Relaxed structures from a DFT study of one Kr atom in organosilicate glass (SiCOH) with two methyl groups to three Si (modelled as Si27C18O45H54)

They can include metastable forms, forms that only their symmetry keeps from distorting, and reference structures, such as a clean host or a free molecule. Many lattices were held, and may come from another functional. Learned potentials proposed many of the starting structures, and made any amorphous part.

A cell of the film (18 C, 54 H, 45 O and 27 Si atoms), relaxed in r2SCAN+rVV10:
144
Lattice="12.0142 -0.9735 0.2358 -0.9962 12.2226 0.3549 0.2379 0.334 12.0871" pbc="T T T"
H 6.111 2.84 0.327
O 0.548 6.095 0.347
H 1.137 8.838 0.324
H 3.585 1.612 0.525
Si 2.04 5.511 0.574
H 7.786 2.545 0.822
O 4.153 8.733 0.933
Si 11.219 5.429 1.443
H 9.994 9.718 1.379
H 9.261 11.312 1.602
O 7.965 6.019 1.788
H -0.441 8.735 1.974
C 9.774 10.498 2.116
O 10.765 4.075 2.226
O 2.337 5.389 2.153
H 11.404 1.016 2.419
O 5.791 7.33 2.443
C -0.555 7.75 2.437
Si 4.651 8.474 2.436
H 10.723 10.894 2.491
H 9.682 1.343 2.609
Si 7.305 6.998 2.878
H 1.587 9.794 2.936
O 8.148 8.362 3.018
O 5.224 9.864 3.032
C 10.653 1.411 3.11
H 0.324 7.561 3.063
H 10.596 6.816 3.346
H 3.39 2.761 3.354
H 7.369 3.656 3.429
O 3.436 7.973 3.373
H 0.721 11.253 3.444
Si 11.035 3.156 3.547
Si 8.761 9.794 3.481
Si 2.092 4.84 3.664
C 1.515 10.554 3.718
H 2.461 11.107 3.727
H 7.667 1.938 3.764
O 0.574 4.287 3.772
H 5.767 0.308 3.877
O 7.52 10.765 3.924
H 10.624 0.767 3.994
H 4.364 4.107 3.971
H 1.084 2.019 4.112
C 3.393 3.603 4.053
C 7.414 2.901 4.22
O 7.309 6.189 4.269
Si 5.989 10.409 4.366
H 0.629 0.365 4.546
H 6.417 2.807 4.661
O 2.234 6.089 4.707
H 2.28 0.928 4.842
C 1.23 1.23 4.848
O 10.104 3.664 4.777
O 9.686 9.553 4.795
Si 3.092 7.44 4.867
C 5.087 11.86 5.037
H 3.296 3.218 5.071
H 6.689 0.212 5.386
O -0.289 9.077 5.391
Si 1.182 9.768 5.353
Si 8.668 3.365 5.49
O 6.06 9.203 5.467
O 2.255 8.578 5.641
H 4.189 11.519 5.567
Si 7.966 6.247 5.748
O 9.348 7.073 5.699
O 4.439 7.154 5.724
Si 10.17 8.451 5.872
O 8.228 4.745 6.256
Si 5.634 7.988 6.443
Si 0.668 1.717 6.528
O 1.294 10.851 6.549
H 7.777 11.28 6.503
O 8.792 2.199 6.6
O 11.072 0.917 6.738
O 6.896 7.001 6.701
H 5.74 4.385 6.794
O 1.348 3.11 7.048
H 4.009 4.446 7.145
H 1.146 6.201 7.263
O 9.966 9.067 7.346
Si 9.581 1.006 7.378
H 4.94 2.992 7.531
C 4.971 4.088 7.513
C 7.719 11.622 7.541
O 1.066 0.531 7.575
H 6.667 11.672 7.839
H 2.775 5.931 7.89
O 5.19 8.529 7.9
H 4.09 0.158 8.055
C 1.713 5.784 8.102
Si 0.916 11.371 8.051
H 8.216 10.862 8.15
H 11.092 6.371 8.258
Si 1.207 4.036 8.388
Si 10.491 8.672 8.848
O -0.027 10.269 8.796
O 9.669 1.37 8.962
H 1.464 6.369 8.996
H 9.495 6.437 9.004
H 3.072 10.727 9.049
C 2.488 11.648 8.956
O 11.665 3.092 9.076
C 10.512 6.846 9.057
Si 5.431 4.7 9.188
O 5.371 6.318 9.31
Si 5.554 7.912 9.369
O 6.926 4.149 9.496
O 2.075 3.309 9.563
O 7.071 8.309 9.749
Si 10.431 2.456 9.908
O 9.475 9.409 9.882
H 10.945 6.535 10.012
H 2.3 12.048 9.954
O 9.41 3.668 10.245
O 4.46 4.116 10.354
O 4.537 8.586 10.429
H 1.466 9.11 10.646
H 7.138 11.313 10.578
Si 8.123 9.082 10.723
Si 3.069 3.443 10.836
Si 7.932 4.064 10.763
H 4.086 1.209 11.031
H 11.627 0.77 11.237
O 7.997 5.572 11.369
C 7.403 10.632 11.393
C 11.006 1.645 11.457
H 2.211 10.453 11.53
C 3.384 1.806 11.619
C 2.02 9.376 11.551
H 2.458 1.233 11.739
H 7.274 1.861 11.664
Si 3.591 8.448 11.738
O 8.544 8.079 11.938
O 2.385 4.402 11.96
O 3.341 6.861 11.998
H 6.502 10.427 11.982
H 8.125 11.148 12.031
H 10.151 1.317 12.057
H 11.593 2.346 12.062
C 7.34 2.884 12.052
O 10.347 6.172 12.418
Si 8.777 6.543 12.372

A cell of the film with one added Kr (18 C, 54 H, 1 Kr, 45 O and 27 Si atoms), relaxed in r2SCAN+rVV10:
145
Lattice="12.579 0.0609 0.2249 0.062 11.8359 0.0011 0.2299 -0.0009 12.4264" pbc="T T T"
O 1.002 9.844 0.062
Si 2.494 9.247 0.297
O 8.238 11.163 0.32
H 3.003 4.208 0.369
H 7.34 8.183 0.395
O 11.921 0.169 0.454
C 6.499 8.881 0.469
Si 4.4 11.752 0.503
H 9.055 5.93 0.683
O 3.477 10.455 0.734
Si 2.199 1.979 1.023
O 3.638 1.236 1.123
H 11.585 3.051 1.115
H 5.732 8.428 1.105
C 10.921 9.41 1.071
Si 12.342 10.562 1.103
C 2.408 3.791 1.185
H 1.436 4.294 1.201
H 5.984 6.183 1.171
Si 7.05 10.478 1.2
H 10.689 6.193 1.312
H 1.964 7.054 1.286
O 5.814 11.543 1.252
H 5.526 4.482 1.362
H 10.009 9.893 1.423
H 9.896 4.628 1.537
C 9.73 5.708 1.517
C 2.46 7.97 1.626
H 4.365 5.759 1.74
H 11.123 8.537 1.699
C 5.419 5.483 1.794
H 3.466 7.708 1.968
H 2.917 4.01 2.128
O 1.207 1.46 2.188
O 0.24 10.831 2.416
H 8.988 1.859 2.522
H 1.913 8.351 2.495
O 7.629 10.262 2.704
O 8.551 7.807 3.026
Si 0.421 0.424 3.137
Si 9.003 6.251 3.114
O 7.699 5.324 3.454
Si 6.071 5.462 3.51
C 8.816 1.723 3.596
H 8.396 0.722 3.73
O 11.591 1.163 3.757
Si 8.261 9.226 3.784
H 10.556 10.131 3.782
H 8.07 2.462 3.907
H 2.826 5.377 3.865
Kr 4.158 10.182 4.003
H 1.079 5.406 4.189
O 5.454 4.195 4.318
O 10.072 6.072 4.34
O 5.703 6.822 4.345
O 1.323 0.157 4.454
Si 10.394 1.965 4.497
O 10.79 3.554 4.546
C 9.802 9.881 4.533
C 2.07 5.425 4.653
O 7.15 8.953 4.953
H 4.969 1.307 5.114
H 9.62 10.767 5.148
O 1.955 2.604 5.189
H 2.191 6.391 5.157
H 10.222 9.103 5.181
Si 10.34 4.868 5.389
H 6.656 1.639 5.541
Si 6.427 7.638 5.551
Si 1.589 1.121 5.722
C 5.616 1.821 5.832
Si 5.304 3.625 5.847
Si 2.28 4.06 5.867
O 10.317 1.464 6.055
O 9 4.528 6.242
O 7.557 6.708 6.247
O 3.816 4.014 6.416
O 11.538 5.298 6.398
H 7.367 11.051 6.46
O 2.784 0.554 6.64
O 0.255 1.129 6.617
H 0.203 7.9 6.613
O 5.33 8.035 6.655
H 5.463 1.368 6.814
O 6.395 4.38 6.794
H 11.748 9.392 6.757
Si 7.743 5.261 6.981
O 1.238 4.244 7.118
Si 11.352 1.595 7.295
O 4.076 10.21 7.304
H 8.75 10.341 7.306
H 8.426 0.253 7.362
C 12.148 8.627 7.432
C 7.982 11.12 7.363
Si 12.232 4.528 7.672
O 11.429 3.114 7.848
H 11.307 8.04 7.811
Si 2.931 11.242 7.777
Si 4.865 8.935 7.904
O 1.52 10.481 7.867
O 10.844 0.571 8.431
Si 0.497 9.419 8.542
C 8.069 5.505 8.774
O 3.895 8.05 8.831
O 6.124 9.475 8.768
H 4.218 2.956 8.865
H 8.843 6.264 8.927
Si 6.942 10.893 8.851
O 5.84 0.312 8.965
O 3.238 0.038 9.216
C 12.06 5.451 9.245
H 12.562 6.42 9.232
H 8.396 4.576 9.253
H 7.161 5.851 9.279
H 2.472 5.433 9.438
H 11.006 5.601 9.496
O 1.332 8.378 9.472
O 12.029 10.32 9.692
Si 11.424 11.809 9.848
Si 4.555 0.748 9.87
C 4.348 2.572 9.883
H 12.51 4.854 10.044
Si 2.775 7.816 9.984
H 7.99 2.11 10.203
O 7.809 10.827 10.222
H 5.208 3.082 10.329
C 2.686 6.015 10.341
O 12.487 0.997 10.423
H 3.45 2.837 10.45
H 3.652 5.676 10.733
O 10.186 11.738 10.864
H 1.918 5.788 11.088
C 7.953 1.695 11.217
O 4.81 0.133 11.349
O 3.238 8.639 11.307
Si 8.618 11.787 11.255
H 6.921 1.755 11.573
H 8.562 2.328 11.87
H 6.309 9.018 11.893
Si 12.708 1.403 11.985
O 1.727 1.571 12.022
H 12.168 3.82 11.985
H 10.716 2.828 12.169
C 11.769 2.916 12.454
H 10.974 9.068 12.471

A cell of the film with one added Kr (18 C, 54 H, 1 Kr, 45 O and 27 Si atoms), relaxed in r2SCAN+rVV10:
145
Lattice="12.579 0.0609 0.2249 0.062 11.8359 0.0011 0.2299 -0.0009 12.4264" pbc="T T T"
O 0.997 9.76 0.114
Si 2.523 9.257 0.348
O 8.228 11.173 0.326
H 2.937 4.252 0.355
H 7.319 8.191 0.412
O 11.96 0.128 0.463
C 6.485 8.898 0.463
Si 4.407 11.79 0.503
H 8.98 5.922 0.659
O 3.441 10.529 0.751
Si 2.214 2.006 1.032
O 3.675 1.303 1.092
H 6.011 6.237 1.142
H 5.696 8.452 1.077
Si 12.365 10.534 1.147
H 11.643 3.054 1.194
C 2.388 3.821 1.197
H 10.616 6.259 1.244
C 10.92 9.418 1.18
Si 7.041 10.487 1.208
H 1.409 4.306 1.262
H 5.532 4.539 1.296
O 5.806 11.552 1.273
H 2.139 7.076 1.448
H 9.902 4.658 1.486
C 9.686 5.73 1.474
H 10.016 9.944 1.492
C 5.427 5.535 1.742
H 4.376 5.821 1.673
C 2.583 8.037 1.728
H 11.098 8.581 1.862
H 2.939 4.044 2.115
H 3.606 7.856 2.072
O 1.266 1.447 2.216
O 0.298 10.821 2.442
H 9.057 1.862 2.496
H 2.023 8.432 2.583
O 7.616 10.258 2.711
O 8.526 7.8 3.032
Si 8.98 6.243 3.09
Si 0.481 0.41 3.163
O 7.678 5.315 3.433
Si 6.048 5.462 3.469
C 8.875 1.711 3.567
H 8.463 0.704 3.684
O 11.649 1.148 3.782
H 2.78 5.384 3.816
Si 8.232 9.215 3.795
H 10.536 10.103 3.83
H 8.118 2.438 3.879
H 1.028 5.358 4.117
O 5.402 4.175 4.219
O 10.071 6.047 4.295
O 5.681 6.793 4.352
O 1.378 0.129 4.482
Si 10.438 1.955 4.492
O 10.843 3.542 4.538
C 2.012 5.411 4.593
C 9.765 9.865 4.568
H 4.898 1.276 5.026
O 7.107 8.936 4.95
H 2.096 6.382 5.094
O 1.92 2.593 5.179
H 10.166 9.091 5.233
H 9.577 10.759 5.169
H 6.592 1.612 5.413
Si 10.34 4.854 5.357
Si 6.41 7.607 5.556
Si 1.594 1.113 5.744
C 5.558 1.794 5.727
Si 5.259 3.6 5.748
Si 2.247 4.063 5.821
O 10.325 1.457 6.049
O 8.98 4.482 6.159
O 7.55 6.679 6.245
O 3.79 4.018 6.344
O 11.496 5.316 6.402
H 7.404 11.066 6.455
O 0.252 1.105 6.627
O 2.79 0.59 6.688
H 5.427 1.346 6.715
O 6.368 4.34 6.68
H 0.208 7.884 6.663
O 5.325 8.002 6.675
H 11.739 9.363 6.798
Si 7.721 5.196 6.913
O 1.222 4.266 7.081
O 4.098 10.22 7.249
H 8.42 0.319 7.349
Si 11.352 1.595 7.296
H 8.794 10.415 7.338
C 8.004 11.173 7.365
C 12.152 8.611 7.48
Si 12.22 4.54 7.657
O 11.43 3.119 7.83
O 1.542 10.455 7.834
Si 2.948 11.227 7.77
H 11.32 8.021 7.874
Si 4.879 8.957 7.892
O 10.835 0.594 8.449
Si 0.516 9.431 8.562
C 8.046 5.303 8.714
O 6.148 9.511 8.733
H 4.139 2.917 8.834
Si 6.944 10.941 8.836
O 5.826 0.347 8.939
H 8.97 5.851 8.904
O 3.908 8.122 8.863
H 8.151 4.302 9.142
H 7.233 5.819 9.236
H 12.559 6.417 9.242
O 3.311 11.801 9.239
C 12.083 5.434 9.25
H 2.501 5.482 9.427
O 1.352 8.416 9.52
H 11.039 5.55 9.553
O 12.069 10.367 9.7
Si 4.543 0.739 9.867
C 4.279 2.556 9.86
Si 11.425 11.837 9.864
H 12.583 4.829 10.015
Si 2.8 7.854 10.018
H 8.027 2.136 10.218
O 7.78 10.889 10.226
H 5.128 3.094 10.293
C 2.72 6.046 10.339
H 3.376 2.809 10.424
Kr 9.527 8.131 10.415
O 12.463 1.043 10.454
H 3.687 5.701 10.72
O 10.183 11.727 10.874
H 1.955 5.804 11.085
C 7.977 1.73 11.234
O 4.84 0.142 11.347
Si 8.616 11.814 11.268
O 3.27 8.643 11.361
H 6.941 1.8 11.579
H 8.585 2.365 11.885
H 6.323 9.04 11.877
Si 12.705 1.399 12.025
O 1.724 1.587 12.042
H 12.065 3.791 12.019
H 10.682 2.742 12.348
C 11.749 2.885 12.544
H 10.972 9.017 12.605

A cell of the film with one added Kr (18 C, 54 H, 1 Kr, 45 O and 27 Si atoms), relaxed in r2SCAN+rVV10:
145
Lattice="12.579 0.0609 0.2249 0.062 11.8359 0.0011 0.2299 -0.0009 12.4264" pbc="T T T"
H 7.554 8.345 0.138
C 11.261 2.191 0.252
Si 2.572 9.052 0.331
O 8.131 11.325 0.275
H 2.997 4.236 0.414
H 4.135 7.176 0.428
C 6.627 8.886 0.357
H 10.345 1.624 0.45
Si 4.281 11.697 0.497
O 3.307 10.439 0.743
H 9.18 5.837 0.853
O 1.037 9.135 0.855
Si 2.131 2.001 0.953
H 6.033 8.276 1.043
O 3.545 1.212 1.083
C 3.355 7.569 1.084
C 10.816 9.433 1.101
Si 7.011 10.51 1.137
H 11.591 2.63 1.198
C 2.356 3.803 1.187
H 1.385 4.307 1.152
H 6.116 5.93 1.19
H 2.603 6.784 1.22
H 9.989 10.136 1.235
Si 12.426 10.283 1.271
O 5.684 11.451 1.255
H 5.879 4.202 1.513
H 10.766 6.265 1.512
H 4.531 5.33 1.698
C 9.84 5.719 1.718
H 10.089 4.657 1.814
C 5.603 5.212 1.837
H 10.713 8.63 1.834
O 1.085 1.45 2.058
H 3.802 7.772 2.061
H 2.804 3.999 2.165
H 8.866 2.168 2.592
O 7.612 10.298 2.629
O 12.56 10.998 2.737
Si 0.294 0.545 3.126
O 8.49 7.833 3.067
Si 9.022 6.31 3.256
H 8.409 0.829 3.647
C 8.737 1.873 3.64
O 7.76 5.334 3.617
Si 6.126 5.398 3.584
O 11.531 1.399 3.766
Si 8.159 9.278 3.763
H 10.463 10.119 3.852
H 2.832 5.468 4.003
H 7.938 2.495 4.056
O 5.657 6.802 4.294
Kr 2.791 9.286 4.283
O 1.247 0.322 4.412
H 1.093 5.59 4.365
Si 10.31 2.13 4.544
O 5.498 4.182 4.455
O 10.05 6.253 4.531
C 9.659 9.947 4.574
O 10.665 3.719 4.664
C 2.093 5.542 4.808
O 6.961 9.032 4.854
H 9.467 10.883 5.104
H 5.084 1.34 5.346
O 1.838 2.73 5.276
H 2.282 6.486 5.328
H 10.016 9.213 5.305
Si 6.307 7.696 5.489
Si 10.299 5.024 5.559
Si 1.503 1.215 5.73
H 6.741 1.741 5.831
Si 5.312 3.688 6.004
Si 2.254 4.146 5.99
O 10.249 1.561 6.077
C 5.684 1.897 6.072
O 7.47 6.85 6.237
H 0.325 7.983 6.297
H 11.923 9.502 6.348
H 7.316 11.065 6.439
O 3.794 4.032 6.517
O 8.979 4.728 6.459
O 11.545 5.39 6.53
O 2.731 0.63 6.592
O 0.177 1.124 6.64
O 5.18 8.064 6.578
O 6.354 4.533 6.934
C 12.221 8.716 7.05
H 5.508 1.467 7.059
Si 7.671 5.471 7.093
O 4.102 10.329 7.246
Si 11.287 1.653 7.319
O 1.234 4.335 7.262
H 11.33 8.137 7.315
H 8.701 10.337 7.267
C 7.936 11.117 7.339
H 8.385 0.247 7.353
Si 2.917 11.316 7.722
Si 12.217 4.585 7.793
Si 4.792 8.992 7.838
O 1.538 10.504 7.805
O 11.425 3.158 7.885
Si 0.435 9.422 8.287
O 10.718 0.651 8.447
O 6.09 9.44 8.704
O 3.772 8.178 8.775
Si 6.91 10.855 8.829
H 4.319 2.984 8.949
C 7.913 5.869 8.871
O 5.819 0.272 9.006
H 8.738 6.576 9.011
O 3.201 0.118 9.163
O 1.16 8.298 9.215
H 7.008 6.337 9.273
C 11.961 5.441 9.392
H 12.401 6.44 9.416
O 11.907 10.269 9.411
H 8.121 4.968 9.458
H 2.441 5.511 9.481
H 10.889 5.522 9.598
Si 11.373 11.747 9.765
Si 4.527 0.734 9.886
H 8.092 2.006 9.882
Si 2.601 7.923 9.874
C 4.391 2.565 9.959
H 12.412 4.851 10.198
O 7.807 10.755 10.184
O 12.49 0.867 10.349
C 2.636 6.147 10.352
H 3.472 2.842 10.487
H 5.241 3.036 10.461
H 3.621 5.876 10.746
C 8.055 1.699 10.933
O 10.207 11.6 10.869
H 1.888 5.915 11.117
O 2.851 8.916 11.135
Si 8.618 11.774 11.162
O 4.717 0.047 11.343
H 7.034 1.852 11.296
H 8.714 2.36 11.505
H 6.306 9.001 11.843
Si 12.783 1.089 11.938
O 1.688 1.685 11.915
H 11.241 3.006 11.99
H 10.958 9 12.524
O 12.843 11.439 12.581

A cell of the film with one added Kr (18 C, 54 H, 1 Kr, 45 O and 27 Si atoms), relaxed in r2SCAN+rVV10:
145
Lattice="12.579 0.0609 0.2249 0.062 11.8359 0.0011 0.2299 -0.0009 12.4264" pbc="T T T"
C 6.651 8.906 0.191
H 10.326 2.018 0.344
C 11.32 2.474 0.322
O 8.066 11.382 0.274
Si 2.566 9.17 0.443
Si 4.275 11.8 0.416
H 2.913 4.374 0.469
O 0.944 9.241 0.491
O 3.123 10.689 0.594
H 9.181 5.872 0.769
H 6.002 8.245 0.771
O 3.649 1.377 0.976
Si 2.184 2.087 0.954
C 10.744 9.562 0.976
Si 12.374 10.38 1.107
Si 6.961 10.488 1.084
H 6.082 6.069 1.176
H 9.939 10.261 1.213
O 5.603 11.38 1.231
C 2.345 3.883 1.265
H 1.357 4.351 1.325
H 11.604 2.713 1.351
H 5.608 4.374 1.381
H 10.761 6.264 1.469
C 9.828 5.717 1.64
H 10.669 8.7 1.643
H 10.069 4.652 1.7
H 4.44 5.667 1.693
C 5.488 5.384 1.79
H 2.698 7.151 1.836
H 4.243 8.022 1.867
C 3.159 8.145 1.85
O 1.22 1.419 2.07
H 2.86 4.05 2.214
H 8.986 2.058 2.498
O 7.522 10.211 2.583
O 12.657 10.958 2.614
H 2.871 8.627 2.792
O 8.501 7.796 3.045
Si 0.399 0.468 3.073
Si 9.002 6.258 3.19
H 8.49 0.727 3.544
C 8.83 1.766 3.543
O 7.717 5.297 3.506
Si 6.084 5.397 3.526
O 11.633 1.313 3.728
Si 8.134 9.236 3.728
H 10.389 10.217 3.742
H 8.028 2.398 3.938
Kr 12.618 8.02 3.949
H 2.962 5.344 3.952
H 1.198 5.328 4.159
O 5.473 4.129 4.335
O 5.658 6.753 4.343
O 1.32 0.163 4.369
Si 10.385 2.023 4.481
O 10.023 6.137 4.461
C 9.625 9.986 4.49
O 10.72 3.617 4.596
C 2.154 5.375 4.688
O 6.992 8.961 4.874
H 9.392 10.901 5.039
H 5.095 1.262 5.159
O 1.91 2.579 5.208
H 2.217 6.343 5.196
H 10.057 9.273 5.201
Si 10.326 4.919 5.482
Si 6.357 7.621 5.527
H 6.761 1.636 5.631
Si 1.557 1.075 5.683
C 5.709 1.796 5.89
Si 5.34 3.588 5.877
Si 2.305 4.01 5.9
O 10.298 1.451 6.013
O 7.539 6.75 6.219
O 3.838 3.913 6.446
O 9.02 4.598 6.393
O 11.577 5.312 6.441
H 7.354 11.007 6.402
O 2.759 0.498 6.585
O 0.219 1.023 6.576
O 5.274 7.968 6.667
O 6.395 4.415 6.805
H 5.539 1.347 6.87
H 11.662 9.264 6.878
Si 7.71 5.338 7.026
H 12.668 7.822 7.049
O 1.27 4.229 7.152
O 4.085 10.184 7.25
H 8.408 0.239 7.277
Si 11.333 1.557 7.258
H 8.75 10.331 7.257
C 7.974 11.102 7.299
C 12.075 8.555 7.605
Si 12.259 4.495 7.694
Si 2.919 11.193 7.725
O 11.459 3.075 7.793
O 1.523 10.404 7.821
Si 4.853 8.919 7.899
H 11.238 8.025 8.071
O 10.784 0.57 8.413
Si 0.49 9.429 8.608
O 6.142 9.459 8.722
H 4.163 2.918 8.772
C 7.927 5.656 8.824
Si 6.943 10.887 8.791
O 5.822 0.289 8.897
O 3.882 8.115 8.898
H 8.736 6.373 9.002
H 7.009 6.082 9.245
O 3.282 11.835 9.165
C 12.047 5.356 9.3
H 12.557 6.32 9.344
H 8.155 4.734 9.369
H 2.441 5.481 9.403
H 10.983 5.512 9.506
O 1.335 8.446 9.592
O 12.068 10.414 9.723
Si 4.538 0.73 9.799
C 4.323 2.552 9.793
Si 11.398 11.876 9.847
H 8.009 2.105 9.922
H 12.453 4.722 10.097
Si 2.775 7.837 10.057
H 5.194 3.073 10.204
O 7.826 10.863 10.156
C 2.673 6.021 10.326
O 12.41 1.148 10.369
H 3.44 2.825 10.379
H 3.642 5.656 10.687
O 10.177 11.772 10.897
C 7.971 1.795 10.973
H 1.915 5.767 11.074
Si 8.517 0.044 11.177
O 4.817 0.125 11.28
H 6.946 1.925 11.331
O 3.254 8.576 11.426
H 8.613 2.471 11.548
H 6.414 9.076 11.642
O 1.7 1.812 11.925
Si 12.755 1.318 11.956
H 11.479 3.411 12.186
H 7.829 8.382 12.448
H 10.823 9.219 12.373
O 12.705 11.658 12.552

A cell of the film with one added Kr (18 C, 54 H, 1 Kr, 45 O and 27 Si atoms), relaxed in r2SCAN+rVV10:
145
Lattice="12.579 0.0609 0.2249 0.062 11.8359 0.0011 0.2299 -0.0009 12.4264" pbc="T T T"
H 6.121 8.224 0.265
H 7.896 8.182 0.278
Si 2.584 9.056 0.348
O 8.034 11.466 0.311
Si 4.304 11.613 0.275
O 12.437 11.679 0.331
H 10.386 2.074 0.445
C 11.38 2.522 0.354
O 0.975 9.243 0.461
H 3.378 3.95 0.603
H 8.759 5.671 0.739
Si 7.046 10.373 1.025
Si 2.234 1.87 1.137
C 10.793 9.493 1.095
O 5.55 11.012 1.099
O 3.51 0.871 1.211
H 5.545 5.065 1.171
Si 12.417 10.329 1.212
H 10.412 6.047 1.26
H 11.694 2.845 1.352
C 2.756 3.597 1.432
H 9.982 10.179 1.352
Kr 6.333 2.464 1.505
H 1.893 4.266 1.516
C 9.489 5.532 1.544
H 5.759 6.783 1.501
H 9.709 4.462 1.616
H 10.736 8.616 1.746
H 4.19 6.025 1.782
C 5.267 5.872 1.852
C 3.214 8.584 2.01
H 4.301 8.491 2.068
O 1.14 1.392 2.236
H 3.347 3.668 2.351
H 2.764 7.655 2.375
O 0.2 10.753 2.515
H 8.958 1.6 2.639
O 7.543 10.144 2.56
H 2.917 9.377 2.709
O 8.435 7.716 3.028
Si 8.822 6.144 3.143
Si 0.39 0.352 3.214
O 7.474 5.305 3.532
Si 5.855 5.551 3.557
C 8.779 1.582 3.719
Si 8.143 9.169 3.715
H 10.452 10.062 3.736
H 2.548 5.26 3.784
O 11.565 1.092 3.857
H 8.31 0.622 3.95
H 8.068 2.381 3.951
O 5.159 4.247 4.236
H 0.821 5.331 4.198
O 9.919 5.944 4.34
O 1.303 0.099 4.529
O 5.525 6.833 4.518
C 9.681 9.829 4.473
Si 10.354 1.859 4.608
C 1.836 5.364 4.607
O 10.703 3.457 4.66
O 7.021 8.96 4.894
H 4.818 1.348 5.061
H 1.991 6.351 5.057
H 10.082 9.06 5.145
H 9.496 10.724 5.073
O 1.794 2.568 5.237
H 6.507 1.743 5.416
Si 10.193 4.788 5.44
Si 6.357 7.676 5.626
Si 1.519 1.077 5.8
C 5.475 1.888 5.75
Si 5.106 3.681 5.777
Si 2.095 4.049 5.864
O 10.279 1.347 6.16
O 7.533 6.742 6.247
O 8.835 4.458 6.267
O 3.635 4.042 6.401
H 7.304 11.016 6.407
O 11.348 5.271 6.474
O 2.748 0.579 6.711
O 0.203 1.038 6.723
H 5.382 1.431 6.738
O 6.207 4.476 6.675
H 0.294 7.916 6.75
O 5.372 8.093 6.827
H 11.851 9.414 6.859
Si 7.593 5.267 6.955
O 1.083 4.256 7.132
H 8.41 0.274 7.172
H 8.73 10.362 7.228
C 7.968 11.146 7.268
Si 11.302 1.52 7.404
O 4.107 10.272 7.373
C 12.232 8.652 7.55
Si 12.084 4.503 7.726
O 11.341 3.057 7.903
H 11.376 8.074 7.912
Si 2.97 11.302 7.875
Si 4.903 9.036 8.046
O 1.585 10.515 8.058
O 10.803 0.528 8.576
H 4.185 3.091 8.728
Si 0.559 9.431 8.688
H 2.467 5.501 8.847
C 7.834 5.46 8.767
Si 7.007 11.031 8.816
O 5.932 0.474 8.905
O 6.169 9.625 8.866
H 8.673 6.132 8.977
O 3.962 8.227 9.065
H 6.938 5.901 9.218
O 3.345 0.156 9.268
H 8.028 4.501 9.258
C 11.913 5.407 9.312
H 12.433 6.368 9.317
H 10.858 5.577 9.55
O 1.376 8.38 9.62
C 4.41 2.752 9.745
Si 4.666 0.941 9.82
O 12.077 10.322 9.83
H 8.578 2.144 9.906
C 2.722 5.833 9.857
Si 2.781 7.655 10.031
Si 11.461 11.806 9.984
H 5.284 3.307 10.102
H 12.34 4.793 10.111
H 3.714 5.434 10.092
O 7.935 11.016 10.146
H 3.552 3.013 10.373
O 12.512 1.049 10.486
H 2.011 5.383 10.557
C 8.247 1.905 10.925
H 7.18 2.125 10.998
O 10.273 11.721 11.072
Si 8.612 0.125 11.239
O 4.996 0.473 11.342
H 7.249 9.026 11.41
H 8.779 2.568 11.614
O 3.117 7.982 11.592
Si 12.796 1.294 12.077
O 1.752 1.74 12.087
H 11.522 3.41 12.146
O 3.48 10.462 12.305
C 7.253 8.804 12.481
H 10.869 9.168 12.485
